Relaxed structures from a DFT study of the aqueous cleavage of the Si-N bond of Si(NH2)2(OH)-NHSiH3 (a cluster model of silicon nitride) by H2PO4⁻; 3 further explicit waters

They can include metastable forms and fragments. Learned potentials proposed many of the starting structures.

The reactants' complex (17 H, 3 N, 8 O, 1 P and 2 Si atoms, charge -1, singlet), relaxed in B3LYP-D4 in a continuum of water:
31
pbc="F F F"
N 0.118 2.759 -1.35
Si -0.04 1.191 -0.747
N 1.571 0.333 -0.561
O -0.601 1.217 0.777
N -0.905 0.243 -1.858
Si -1.984 0.717 -3.13
O 1.896 -2.036 3.443
P 0.912 -1.431 2.476
O -0.545 -1.993 2.93
O 0.828 0.111 2.571
O 1.121 -1.856 1.011
O 2.881 1.609 1.701
O -2.419 -0.998 1.186
O -0.894 -2.49 -0.59
H 0.329 3.542 -0.736
H 0.381 2.953 -2.314
H 2.033 0.142 -1.456
H 2.229 0.879 0.031
H -0.04 0.793 1.531
H -0.918 -0.763 -1.646
H -1.303 1.613 -4.099
H -3.185 1.437 -2.631
H -2.422 -0.517 -3.824
H -1.279 -1.638 2.363
H 1.448 -0.587 -0.041
H 2.194 1.036 2.138
H 3.733 1.236 1.971
H -2.05 -1.571 0.475
H -1.978 -0.137 1.038
H -0.993 -3.448 -0.684
H -0.118 -2.348 0.027

The products' complex (17 H, 3 N, 8 O, 1 P and 2 Si atoms, charge -1, singlet), relaxed in B3LYP-D4 in a continuum of water:
31
pbc="F F F"
N -3.254 -0.718 -1.578
Si -1.713 -0.117 -1.205
N -0.65 -0.713 -2.426
O -1.878 1.498 -1.032
N 2.173 1.7 0.084
Si 3.271 1.856 1.42
O -1.066 -0.664 0.227
P 0.203 -1.463 0.791
O 1.401 -1.148 -0.056
O -0.208 -3.003 0.623
O 0.279 -1.193 2.267
O -0.568 -3.507 -1.988
O -0.362 2.657 0.808
O -0.713 1.162 3.123
H -4.086 -0.334 -1.136
H -3.387 -1.692 -1.839
H 0.347 -0.562 -2.27
H -0.882 -0.477 -3.391
H -1.309 1.953 -0.341
H 1.892 0.727 -0.117
H 4.585 1.178 1.235
H 3.531 3.3 1.647
H 2.619 1.269 2.615
H 2.454 2.156 -0.786
H -0.304 -3.278 -0.335
H 0.224 -3.866 -2.417
H -0.604 -2.551 -2.267
H -0.37 0.277 2.825
H 0.556 2.373 0.543
H -1.648 1.013 3.328
H -0.531 2.166 1.648

An intermediate (17 H, 3 N, 8 O, 1 P and 2 Si atoms, charge -1, singlet), relaxed in B3LYP-D4 in a continuum of water:
31
pbc="F F F"
N 0.958 2.02 -1.093
Si 0.597 0.504 0.095
N 0.126 -1.042 1.222
O -0.013 1.572 1.205
N 2.273 0.086 0.116
Si 3.219 -1.088 0.969
O -1.75 -2.021 -1.936
P -1.921 -0.664 -1.263
O -2.644 0.365 -2.124
O -2.509 -0.782 0.148
O -0.407 -0.091 -1.088
O -1.797 2.865 -1.717
O -2.563 1.087 1.997
O 0.19 -3.392 -0.651
H 0.047 2.451 -1.336
H 1.539 2.748 -0.667
H 0.369 -1.944 0.782
H 0.475 -1.031 2.184
H -0.888 1.383 1.625
H 2.867 0.684 -0.46
H 2.914 -2.482 0.553
H 4.645 -0.803 0.683
H 2.993 -1.021 2.437
H 1.405 1.754 -1.975
H -0.519 -2.912 -1.166
H -2.2 3.156 -0.886
H -2.144 1.937 -1.857
H -2.642 0.384 1.285
H -2.709 0.621 2.834
H -0.906 -1.058 1.262
H 0.995 -3.283 -1.177

An intermediate (17 H, 3 N, 8 O, 1 P and 2 Si atoms, charge -1, singlet), relaxed in B3LYP-D4 in a continuum of water:
31
pbc="F F F"
N 1.723 -0.61 -2.309
Si 0.429 0.352 -1.081
N 1.796 0.656 -0.022
O -0.308 -1.144 -0.948
N 0.011 1.413 -2.389
Si -1.186 2.654 -2.343
O -2.791 1.963 1.169
P -1.789 0.853 1.073
O -2.327 -0.54 0.767
O -1.009 0.818 2.475
O -0.699 1.204 -0.006
O -1.931 -2.797 2.129
O 2.314 -1.673 1.381
O 0.235 -1.415 3.138
H 2.198 -1.372 -1.817
H 1.233 -1.039 -3.099
H 1.642 1.38 0.678
H 2.709 0.81 -0.45
H -1.106 -1.117 -0.368
H 0.486 1.311 -3.283
H -1.202 3.265 -3.703
H -2.56 2.161 -2.072
H -0.9 3.748 -1.379
H 2.454 -0.01 -2.703
H -0.466 -2.043 2.843
H -2.148 -1.952 1.645
H -2.638 -2.908 2.782
H 3.175 -1.557 1.809
H 1.001 -1.565 2.529
H 2.153 -0.819 0.877
H -0.5 -0.028 2.679

An intermediate (17 H, 3 N, 8 O, 1 P and 2 Si atoms, charge -1, singlet), relaxed in B3LYP-D4 in a continuum of water:
31
pbc="F F F"
N -0.045 -2.725 1.156
Si 0.296 -1.203 0.467
N 2.147 -1.755 0.163
O 0.074 -0.944 -1.155
N -1.589 -0.625 0.843
Si -2.814 -1.026 -0.397
O 1.53 2.203 0.193
P 0.73 1.696 1.403
O -0.769 1.987 1.248
O 0.869 0.074 1.372
O 1.303 2.128 2.732
O 0.236 1.578 -2.071
O -1.955 2.908 -0.946
O 3.49 0.672 -0.771
H -0.941 -2.995 1.549
H 0.641 -3.469 1.238
H 2.228 -2.54 -0.489
H 2.681 -0.964 -0.241
H 0.097 -0.015 -1.517
H -1.874 -0.959 1.77
H -2.603 -2.411 -0.865
H -4.15 -0.92 0.238
H -2.708 -0.049 -1.496
H -0.631 2.007 -1.898
H 2.633 -2.029 1.023
H 3.425 0.77 -1.732
H 0.776 1.875 -1.287
H -2.82 2.474 -0.983
H -1.53 2.573 -0.104
H -1.503 0.414 0.96
H 2.777 1.269 -0.404
